Relaxed structures from a DFT study of a Si dangling bond (backed by two Si and one Ge) near the interface of HfO2/SiO2 on Si0.5Ge0.5(001) strained to Si

They can include metastable forms and reference structures, such as a clean host or a free molecule. Learned potentials proposed many of the starting structures, and made any amorphous part.

A periodic cell (Ge80H7Hf66O260Si164, net moment 1 μB), relaxed in HSE06:
577
Lattice="10.8885 10.8885 0 -10.8885 10.8885 0 1.0953 -0.3708 38.3968" pbc="T T T"
O -8.043 13.617 0.015
O 2.87 13.602 0.024
O -2.559 8.094 0.067
Si -1.423 9.25 0.148
O -2.575 19.004 0.07
Si -1.424 20.145 0.147
Si 1.973 7.044 0.245
Si -6.852 9.43 0.234
Si 4.037 9.426 0.239
Si -6.861 14.73 0.168
Si 4.039 14.728 0.175
Si 1.976 17.933 0.242
Si 1.598 1.718 0.275
Si 1.623 12.589 0.285
Si -3.671 6.951 0.353
Si -3.433 12.653 0.445
Si 7.481 12.68 0.444
Si -1.811 14.459 0.41
Si -3.684 17.859 0.358
Si -1.777 3.601 0.452
Si 0.21 8.095 1.447
Si 0.209 18.983 1.44
Ge -5.283 8.215 1.531
Ge 5.6 8.222 1.548
Si -8.055 10.967 1.503
Si 2.845 10.96 1.521
Si 3.019 5.471 1.578
Si -2.42 10.901 1.574
Si 8.474 10.914 1.577
Si -5.255 13.619 1.55
Si 5.65 13.625 1.56
Ge 0.067 13.691 1.627
Si -2.565 16.279 1.647
Si 3.021 16.359 1.576
Ge 0.071 2.785 1.676
Si -2.578 5.395 1.692
Si -1.123 6.777 2.936
Ge -9.35 9.504 2.886
Ge 1.541 9.5 2.894
Si -6.642 12.256 2.915
Si 4.26 12.256 2.921
Si -1.123 17.658 2.92
Ge 1.546 4.183 2.982
Ge -6.575 6.83 3.022
Ge 4.309 6.829 3.027
Ge -3.878 9.581 2.953
Ge 7.014 9.592 2.955
Ge -3.953 14.965 3.042
Ge 1.539 15.071 2.967
Ge -1.14 1.308 3.109
Ge -3.961 4.08 3.075
Ge -1.139 12.207 3.08
Si -2.502 8.15 4.301
Si -5.308 10.903 4.345
Si -7.977 13.618 4.311
Si 2.908 13.619 4.301
Si -2.501 19.035 4.291
Si -2.531 2.725 4.423
Si 0.164 5.479 4.411
Si -7.969 8.213 4.358
Si 2.919 8.211 4.367
Ge -10.632 10.827 4.45
Ge 0.254 10.837 4.439
Si 5.585 10.906 4.355
Si -2.529 13.617 4.403
Si 0.162 16.366 4.402
Ge -5.262 5.479 4.495
Ge 5.636 5.474 4.482
Ge 1.609 1.394 5.809
Si -1.17 4.089 5.791
Ge 4.192 4.085 5.792
Ge 1.568 6.83 5.762
Ge -3.826 6.86 5.829
Ge 7.063 6.858 5.822
Si -6.619 9.544 5.771
Ge -1.213 9.501 5.781
Si 4.271 9.544 5.775
Ge 9.675 9.49 5.783
Ge -3.906 12.236 5.751
Ge 6.98 12.234 5.767
Ge 1.609 12.284 5.803
Si -1.172 14.977 5.782
Ge 4.182 14.974 5.794
Ge 1.568 17.719 5.753
Si 0.165 2.725 7.185
Si -2.495 5.436 7.203
Si 2.902 5.491 7.197
Si -5.277 8.193 7.187
Ge 0.184 8.16 7.209
Si 5.614 8.19 7.186
Si -7.935 10.895 7.197
Si -2.535 10.905 7.17
Si 2.952 10.897 7.195
Si 8.356 10.899 7.174
Ge -5.269 13.618 7.177
Si 0.164 13.615 7.18
Ge 5.613 13.621 7.18
Si -2.494 16.324 7.198
Si 2.896 16.381 7.197
Ge 0.186 19.042 7.209
Si -1.193 1.358 8.562
Ge -3.894 4.102 8.605
Ge 1.554 4.102 8.569
Si -6.617 6.812 8.575
Ge -1.192 6.805 8.644
Si 4.274 6.811 8.576
Ge -9.322 9.55 8.604
Ge -3.868 9.535 8.579
Ge 7.02 9.531 8.581
Ge 1.567 9.552 8.604
Si -1.194 12.25 8.56
Ge -6.62 12.268 8.628
Ge 4.265 12.268 8.63
Ge -3.892 14.99 8.602
Ge 1.549 14.991 8.568
Ge -1.192 17.689 8.643
Si 2.944 2.805 9.992
Si 5.595 5.452 9.988
Si -7.939 8.167 9.977
Si -2.533 8.197 10.031
Si 2.951 8.168 9.976
Si 8.356 8.194 10.032
Ge -5.208 10.911 10.032
Si 0.113 10.874 9.957
Ge 5.679 10.91 10.031
Si 11.003 10.872 9.959
Si -2.542 13.58 9.974
Si 8.345 13.579 9.974
Si 2.941 13.695 9.993
Si 5.593 16.342 9.988
Ge 0.195 5.436 10.053
Ge 0.194 16.322 10.055
Ge 1.548 1.365 11.231
Ge 1.546 12.255 11.232
Ge -1.262 4.07 11.405
Si 4.297 4.118 11.439
Ge -3.919 6.806 11.381
Ge 6.971 6.805 11.382
Ge 1.593 6.85 11.426
Ge -6.585 9.514 11.406
Si -1.204 9.546 11.434
Ge 4.303 9.514 11.406
Si 9.684 9.544 11.435
Ge -1.262 14.958 11.408
Si 4.295 15.007 11.439
Ge 1.593 17.738 11.427
Ge -3.851 12.274 11.501
Ge 7.036 12.273 11.501
Si -7.964 10.973 12.642
Si 2.924 10.973 12.641
Ge 0.161 2.635 12.697
Ge 0.161 13.523 12.7
Si -2.591 5.469 12.812
Si 2.979 5.51 12.823
Si 0.162 8.19 12.794
Si -2.591 16.357 12.814
Si 2.978 16.398 12.823
Si 0.162 19.078 12.795
Ge -5.215 8.17 12.905
Ge 5.674 8.169 12.905
Si -2.546 10.832 12.916
Si 8.342 10.832 12.915
Si -5.269 13.639 12.87
Si 5.618 13.639 12.869
Ge 1.552 4.072 14.008
Ge -9.275 9.605 14.03
Ge 1.613 9.605 14.03
Ge 1.552 14.961 14.01
Si -6.646 12.207 14.144
Si 4.241 12.207 14.143
Si -1.199 6.823 14.151
Si -1.199 17.711 14.153
Ge -1.138 12.172 14.253
Ge 9.751 12.173 14.251
Ge -3.928 15.013 14.304
Ge 6.96 15.013 14.302
Ge 4.209 6.885 14.377
Ge 4.209 17.774 14.377
Ge -3.855 9.515 14.471
Ge 7.034 9.515 14.471
Si 0.001 5.221 15.332
Si 0.001 16.109 15.334
Si 2.638 2.509 15.37
Si 2.638 13.397 15.37
Si 0.553 0.192 15.512
Si -2.191 2.98 15.482
Si -7.622 8.799 15.52
Si 3.267 8.799 15.52
Si -5.83 10.448 15.498
Si 5.059 10.448 15.497
Si 0.553 11.08 15.513
Si -2.191 13.868 15.483
Si -5.038 5.774 15.654
Si 5.85 5.774 15.655
Si -2.624 7.826 15.769
Si 8.264 7.827 15.77
O 1.567 1.402 15.913
O -1.082 4.112 15.928
O 1.567 12.29 15.913
O -1.082 15 15.93
O -3.823 6.772 16.082
O 7.065 6.772 16.083
H 0.746 5.866 16.433
H 0.746 16.754 16.435
O 3.092 3.297 16.717
O 3.092 14.184 16.717
O -2.728 13.113 16.824
O 8.16 13.113 16.823
O 0.335 10.275 16.924
H -5.583 10.925 16.889
H 5.305 10.925 16.888
O 0.334 21.164 16.923
O 2.512 8.692 17
O 2.511 19.58 17
O 5.144 5.409 17.071
O 5.144 16.297 17.07
O -1.928 8.062 17.246
O -1.929 18.95 17.247
Si 1.312 9.375 17.872
Si 1.311 20.263 17.872
Si 2.611 3.37 18.26
O -0.817 5.912 18.328
Si -3.008 13.614 18.334
Si 7.88 13.614 18.334
Si 2.611 14.258 18.261
O -4.396 14.44 18.263
O 6.492 14.439 18.263
O -0.817 16.8 18.328
O 1.094 3.98 18.374
O 1.094 14.868 18.375
Si 5.328 4.646 18.47
Si -1.063 7.5 18.509
O 0.371 8.243 18.539
Si 5.328 15.534 18.469
Si -1.064 18.388 18.51
O 0.37 19.133 18.539
O -1.635 3.475 18.8
O -1.635 14.363 18.801
O -8.205 12.78 18.881
O 2.684 12.78 18.882
O 3.838 4.198 18.952
Si -0.355 4.487 18.964
O -8.897 10.254 19.045
O 1.991 10.254 19.045
O 3.838 15.087 18.951
Si -0.354 15.376 18.964
O -3.391 12.385 19.283
O 7.498 12.385 19.283
O -4.944 5.577 19.64
O 5.944 5.577 19.642
O -1.841 7.757 19.939
Si -8.799 11.654 19.855
Si 2.09 11.654 19.856
O -1.841 18.644 19.94
O 0.588 1.276 20.224
O 0.588 12.164 20.225
O -4.197 10.081 20.301
O 6.691 10.081 20.302
O -0.138 4.711 20.537
O -0.138 15.6 20.537
Si -3.33 11.439 20.576
Si 7.558 11.439 20.577
O 9.151 11.15 20.777
O -1.737 11.15 20.777
Si -4.486 5.191 21.146
Si -4.485 16.08 21.147
O -7.929 11.499 21.198
O 2.96 11.498 21.199
Si -0.476 1.036 21.388
O -3.042 4.539 21.413
Si -0.476 11.925 21.388
O -3.041 15.428 21.414
Si -1.662 7.992 21.538
Si -1.662 18.88 21.539
Hf -4.864 8.804 21.626
Hf 6.025 8.804 21.627
O -4.488 6.665 21.842
O 6.401 6.665 21.843
O -5.585 15.053 21.783
O 5.303 15.053 21.781
O -0.498 8.946 21.932
O -0.498 19.834 21.93
O 3.28 5.772 22.004
O -3.794 12.105 21.963
O 7.095 12.105 21.964
O 3.279 16.66 22.004
O -0.833 2.419 22.231
Hf -1.148 4.471 22.15
O -6.708 8.241 22.212
O 4.18 8.241 22.211
O -0.833 13.307 22.232
Hf -1.147 15.359 22.151
O -1.548 6.579 22.384
O -3.006 8.564 22.358
O 7.883 8.564 22.359
O -1.547 17.467 22.386
O 2.873 3.165 22.514
Si 3.912 4.382 22.536
O 1.587 7.714 22.482
O 2.873 14.052 22.514
Si 3.911 15.27 22.535
O 1.586 18.602 22.481
O 0.174 0.283 22.667
Si 3.047 7.202 22.704
O 0.174 11.172 22.668
Si 3.046 18.089 22.703
O -5.444 10.267 22.906
O 5.445 10.266 22.908
Hf -7.728 11.938 23.113
Hf 3.16 11.938 23.114
O 0.413 4.816 23.477
Hf 0.724 9.243 23.456
O 0.414 15.704 23.479
Hf 0.724 20.131 23.455
O -8.27 9.97 23.61
O 2.62 9.97 23.611
Hf -3.281 6.645 23.654
Hf -3.281 17.534 23.655
Hf -4.284 11.748 23.853
Hf 6.605 11.748 23.855
O -5.972 12.838 23.904
O 4.917 12.837 23.906
O 1.605 1.83 24.052
O 1.605 12.718 24.054
O 3.865 4.616 24.188
O -4.391 5.022 24.158
O 3.865 15.504 24.188
O -4.39 15.911 24.159
Hf -0.429 1.552 24.283
O -2.008 4.877 24.272
Hf -0.429 12.441 24.284
O -2.459 12.883 24.333
O 8.429 12.884 24.333
O -2.008 15.766 24.273
O 3.378 7.225 24.376
O -4.979 7.621 24.377
O 5.91 7.621 24.378
O 3.378 18.113 24.375
Hf 1.866 3.841 24.507
Hf -6.418 9.205 24.454
Hf 4.471 9.205 24.456
Hf 1.867 14.729 24.509
O 0.6 7.838 24.989
O 0.6 18.725 24.988
Hf -0.437 6.042 25.059
O -2.132 7.451 25.11
O -0.223 10.62 25.065
O 10.663 10.619 25.064
Hf -0.437 16.93 25.061
O -2.132 18.338 25.114
O -4.644 10.167 25.222
O 6.245 10.168 25.225
Hf 5.071 5.932 25.323
Hf -3.364 14.507 25.346
Hf 7.525 14.508 25.346
Hf 5.07 16.82 25.322
O -7.152 11.232 25.393
O 3.736 11.232 25.396
O 0.139 3.077 25.589
O 0.139 13.965 25.591
O 1.402 5.495 25.785
O 1.402 16.383 25.787
O -4.289 12.577 25.856
O 6.6 12.577 25.858
Hf -6.325 13.089 26.037
Hf 4.564 13.088 26.04
O 2.738 3.015 26.221
O 2.739 13.903 26.223
Hf 2.183 7.327 26.339
O -5.277 14.908 26.264
O 5.611 14.908 26.263
Hf 2.183 18.215 26.34
O -7.154 8.786 26.353
O 3.736 8.786 26.355
O -4.163 6.277 26.66
O 6.726 6.279 26.663
O 3.781 6.038 26.838
O -2.253 9.775 26.849
O 3.781 16.927 26.838
O -1.076 6.004 26.935
O 8.635 9.774 26.851
O -1.074 16.893 26.938
Hf -2.56 7.588 27.111
Hf 8.328 7.589 27.114
Hf -0.334 10.434 27.118
Hf 10.554 10.435 27.118
Hf -4.036 10.651 27.082
Hf 6.852 10.653 27.086
O 1.482 0.781 27.184
O -2.876 3.762 27.241
O 1.309 9.129 27.202
Hf -7.843 10.48 27.238
Hf 3.047 10.48 27.241
O 1.484 11.669 27.188
O -2.876 14.651 27.241
O 1.307 20.016 27.201
O -0.933 1.463 27.372
O -0.933 12.351 27.37
Hf 0.963 2.719 27.49
Hf 0.963 13.606 27.492
O -6.171 11.795 27.674
O 4.72 11.793 27.676
O -4.357 8.83 27.888
O 6.533 8.832 27.895
Hf -4.35 4.925 28.228
Hf -4.351 15.814 28.229
O -0.885 7.941 28.348
O 1.968 6.909 28.395
O 1.967 17.795 28.395
O -0.887 18.828 28.351
O -0.476 3.921 28.53
O -3.603 12.035 28.509
O 7.288 12.036 28.513
O -0.478 14.809 28.539
O 2.268 3.793 28.646
O 2.268 14.678 28.649
Hf -1.99 13.39 28.708
Hf 8.9 13.394 28.709
Hf 3.405 5.477 28.821
O -5.953 14.576 28.8
O 4.936 14.575 28.797
Hf 3.405 16.362 28.82
O -2.836 6.182 28.875
O -2.834 17.066 28.88
Hf -0.904 5.865 29.076
Hf -0.903 16.753 29.075
O -5.645 6.403 29.175
O 5.244 6.406 29.176
O -8.09 9.723 29.199
O 2.801 9.723 29.203
O -0.239 10.333 29.197
O 10.65 10.333 29.197
Hf 0.86 8.516 29.305
Hf 0.859 19.404 29.305
Hf -5.267 12.774 29.531
Hf 5.623 12.777 29.535
O 0.949 1.875 29.684
Hf -5.091 8.34 29.717
Hf 5.794 8.343 29.723
O 0.945 12.764 29.688
O -3.563 14.36 29.738
O 7.325 14.36 29.74
O -5.457 10.492 29.973
O 5.431 10.495 29.981
O -7.133 12.402 30.223
O 3.756 12.406 30.225
O 0.204 6.943 30.439
O 0.202 17.828 30.44
Hf 2.384 2.978 30.528
Hf 2.38 13.866 30.534
O -1.599 12.756 30.593
O 9.296 12.764 30.596
O 2.921 5.114 30.702
O -3.481 8.222 30.701
O 7.402 8.216 30.708
O 2.916 15.999 30.701
Hf -7.252 10.372 30.848
Hf 3.634 10.377 30.854
Hf 0.029 11.378 30.909
Hf 10.921 11.378 30.909
O -1.316 4.652 31.082
O -1.316 15.519 31.126
O -6.445 8.49 31.221
O 4.442 8.494 31.231
O 0.931 9.362 31.212
O 0.933 20.249 31.211
O -5.006 13.38 31.573
O 5.885 13.385 31.576
Hf -2.935 14.135 31.724
Hf 7.959 14.131 31.729
O 1.974 0.85 31.925
O 1.974 11.74 31.923
O 1.096 3.691 31.989
O 1.1 14.574 32.009
Si -0.274 4.497 32.294
Si -3.143 8.417 32.266
Si 7.745 8.409 32.272
Si -0.269 15.374 32.337
O 3.542 3.395 32.383
O -3.781 4.925 32.419
O 3.547 14.285 32.383
O -3.794 15.811 32.413
O -1.686 7.855 32.523
Hf 0.303 7.869 32.472
O -1.684 18.737 32.523
Hf 0.304 18.754 32.472
O 2.43 7.219 32.589
O -3.391 9.962 32.641
O 7.499 9.953 32.65
O -0.977 10.988 32.606
O 9.911 10.987 32.602
O 2.434 18.108 32.585
Hf 2.548 5.193 32.784
Si -6.031 13.49 32.84
Si 4.859 13.491 32.844
Hf 2.554 16.082 32.785
O 0.384 5.814 32.94
O -7.644 9.844 33.021
O 3.236 9.849 33.033
O -3.032 12.607 32.964
O 7.846 12.595 32.96
O 0.392 16.706 32.951
O -4.346 7.597 33.083
O 6.545 7.591 33.094
O -6.613 12.012 33.205
O 4.274 12.014 33.208
O 4.765 5.962 33.281
Hf -6.796 7.96 33.286
Hf 4.087 7.961 33.293
Si -2.445 11.143 33.253
Si 8.444 11.137 33.253
Si -8.118 11.364 33.314
Si 2.765 11.373 33.318
O 4.768 16.848 33.268
O -1.077 3.579 33.399
Si -4.474 5.947 33.422
Si 6.414 5.942 33.428
O -1.044 14.477 33.472
O -5.437 14.2 34.181
O 5.451 14.2 34.187
O 0.324 8.711 34.268
O 0.324 19.598 34.266
O 1.944 0.778 34.629
O 1.929 11.699 34.62
O 2.472 5.211 34.743
O 2.48 16.094 34.743
O -3.672 5.849 34.837
O -3.654 16.717 34.832
O -2.601 10.952 34.872
O 8.297 10.955 34.875
Si -0.871 3.426 35.059
O 3.448 7.624 35.147
Si -0.864 14.312 35.13
O 3.458 18.507 35.141
O 0.649 2.871 35.415
O 0.648 13.762 35.528
O -1.222 4.905 35.589
O -1.598 7.455 35.583
O -2.069 13.374 35.615
O 8.822 13.389 35.586
O -1.588 18.33 35.582
O 3.508 2.524 35.66
Si -0.104 8.131 35.701
O 3.514 13.411 35.677
Si -5.756 13.671 35.706
Si 5.138 13.672 35.714
O -1.226 15.777 35.691
Si -0.099 19.015 35.7
Si 1.982 1.938 35.769
Si -2.369 6.049 35.797
Si 2.476 6.459 35.765
O -4.671 12.448 35.83
O 6.227 12.45 35.832
Si 1.991 12.819 35.8
Si -2.373 16.935 35.818
Si 2.485 17.344 35.762
Si -3.062 12.117 35.89
Si 7.837 12.128 35.883
O 0.97 6.98 36.055
O 0.981 17.869 36.053
O -0.049 9.2 36.953
O -5.426 14.66 36.962
O 5.472 14.66 36.969
O -0.047 20.086 36.951
O 1.901 1.223 37.219
O 2.895 5.889 37.228
O 1.95 12.052 37.224
O 2.904 16.775 37.226
O -2.977 5.953 37.297
O -3.023 16.887 37.302
H -5.162 9.61 37.385
H 5.729 9.608 37.392
O -2.764 11.641 37.393
O 8.153 11.672 37.388
H -0.22 3.654 37.514
O -6.877 7.941 38.222
O 4.012 7.939 38.226
